Relaxed structures from a DFT study of Fe on Ga's site next to a vacancy of N in GaN (P63mc)

They can include metastable forms, forms that only their symmetry keeps from distorting, and reference structures, such as a clean host or a free molecule. Many lattices were held, and may come from another functional. Learned potentials proposed many of the starting structures, and made any amorphous part.

A supercell with the defect (1 Fe, 77 Ga and 77 N atoms, charge +3, net moment 5 μB), relaxed in HSE06:
155
Lattice="11.1438 -2.7574 5.1846 -1.592 -8.2721 10.3692 6.3679 -5.5148 -10.3692" pbc="T T T"
N 7.952 -6.449 -8.427
Ga 6.363 -7.369 -7.759
N 9.544 -7.352 -5.832
N 12.722 -7.353 -5.825
N 6.366 -7.349 -5.821
N 4.771 -4.6 -5.826
Ga 6.382 -9.194 -5.192
Ga 4.777 -6.468 -5.154
Ga 7.957 -6.466 -5.155
Ga 11.135 -6.433 -5.191
N 6.367 -3.679 -3.26
N 6.392 -9.172 -3.24
N 9.556 -9.187 -3.234
N 12.738 -9.189 -3.234
N 15.92 -9.206 -3.245
N 4.776 -6.436 -3.223
N 7.961 -6.426 -3.226
N 11.126 -6.425 -3.241
N 3.187 -3.685 -3.224
Ga 4.779 -10.007 -2.652
Ga 14.287 -10.164 -2.594
Ga 7.973 -10.105 -2.595
Ga 11.139 -10.113 -2.594
Ga 9.545 -7.355 -2.587
Ga 12.666 -7.36 -2.592
Ga 6.375 -7.338 -2.582
Ga 4.781 -4.597 -2.59
Ga 7.958 -4.59 -2.591
Ga 15.573 -7.551 -2.471
Fe 4.775 -11.95 -0.757
N 6.419 -12.897 -0.652
N 4.776 -10.053 -0.653
N 7.962 -10.112 -0.638
N 11.146 -10.107 -0.642
N 14.33 -10.104 -0.647
N 9.554 -7.354 -0.639
N 12.739 -7.35 -0.646
N 3.176 -7.343 -0.634
N 6.374 -7.347 -0.635
N 4.781 -4.599 -0.643
N 7.956 -4.593 -0.645
N 11.143 -4.601 -0.64
N 3.189 -1.849 -0.634
Ga 7.983 -11.942 -0.021
Ga 11.152 -11.941 -0.007
Ga 14.317 -11.945 -0.009
Ga 6.386 -9.18 -0.02
Ga 9.559 -9.188 -0.001
Ga 12.73 -9.19 0.001
Ga 4.778 -6.433 -0.007
Ga 7.968 -6.428 -0.008
Ga 11.138 -6.437 0.004
Ga 14.299 -6.418 0.031
Ga 3.188 -3.69 -0.01
Ga 6.368 -3.679 0
Ga 9.549 -3.691 -0.012
Ga 1.596 -0.941 -0.022
N 7.972 -11.937 1.944
N 11.157 -11.937 1.949
N 14.313 -11.927 1.944
N 3.168 -9.19 1.943
N 6.383 -9.194 1.944
N 7.974 -6.434 1.947
N 3.183 -3.699 1.945
N 9.549 -3.701 1.943
N 9.54 -14.703 1.953
N 9.547 -9.195 1.954
N 12.731 -9.184 1.951
N 1.57 -6.43 1.956
N 4.777 -6.445 1.952
N 11.145 -6.437 1.954
N 6.367 -3.68 1.954
Ga 9.617 -12.872 2.595
Ga 12.738 -12.861 2.59
Ga 7.98 -10.101 2.616
Ga 11.145 -10.101 2.595
Ga 14.313 -10.089 2.598
Ga 9.561 -7.356 2.595
Ga 12.73 -7.354 2.599
Ga 3.156 -7.296 2.591
Ga 6.396 -7.302 2.594
Ga 1.583 -4.592 2.591
Ga 4.781 -4.602 2.592
Ga 7.953 -4.604 2.592
Ga 11.143 -4.609 2.59
Ga 3.216 -1.896 2.59
Ga 6.352 -1.847 2.59
Ga 6.712 -13.066 2.715
Ga 4.775 -9.717 2.717
N 14.276 -15.653 4.53
N 6.375 -12.869 4.546
N 9.548 -12.863 4.544
N 12.734 -12.867 4.548
N 1.595 -10.113 4.55
N 4.776 -10.106 4.548
N 11.14 -10.111 4.549
N 3.189 -7.36 4.538
N 6.367 -7.363 4.542
N 9.553 -7.356 4.549
N 12.731 -7.351 4.55
N 1.598 -4.594 4.541
N 4.776 -4.6 4.542
N 7.953 -4.607 4.547
N 11.142 -4.595 4.549
N 7.962 -10.109 4.556
Ga 12.712 -14.7 5.161
Ga 4.776 -11.95 5.175
Ga 7.988 -11.925 5.221
Ga 11.143 -11.94 5.191
Ga 14.313 -11.933 5.163
Ga 3.154 -9.178 5.217
Ga 6.4 -9.181 5.221
Ga 9.562 -9.185 5.196
Ga 12.725 -9.185 5.182
Ga 1.603 -6.425 5.175
Ga 4.78 -6.432 5.185
Ga 7.965 -6.443 5.183
Ga 11.141 -6.439 5.187
Ga 3.19 -3.682 5.185
Ga 6.364 -3.68 5.177
Ga 9.545 -3.698 5.16
N 12.721 -14.695 7.125
N 11.145 -11.949 7.147
N 3.185 -9.193 7.147
N 7.963 -6.456 7.139
N 1.621 -6.427 7.128
N 4.785 -6.434 7.134
N 11.136 -6.429 7.146
N 7.96 -11.941 7.154
N 6.369 -9.2 7.154
N 9.55 -9.194 7.153
Ga 0.091 -7.404 7.716
Ga 9.548 -12.867 7.783
Ga 12.719 -12.86 7.796
Ga 1.602 -10.127 7.787
Ga 4.775 -10.119 7.78
Ga 7.965 -10.106 7.802
Ga 11.132 -10.111 7.793
Ga 3.208 -7.353 7.781
Ga 6.363 -7.36 7.78
Ga 9.554 -7.364 7.792
N 4.773 -10.116 9.726
N 3.196 -7.354 9.733
N 6.368 -7.351 9.728
N 7.966 -10.106 9.768
N 11.139 -10.108 9.764
N 9.554 -7.359 9.763
Ga 11.134 -11.959 10.364
Ga 3.186 -9.194 10.362
Ga 6.352 -9.186 10.357
Ga 9.552 -9.191 10.389
N 11.151 -11.977 12.316
N 6.34 -9.181 12.313
N 9.554 -9.19 12.472
Ga 7.872 -10.16 12.897
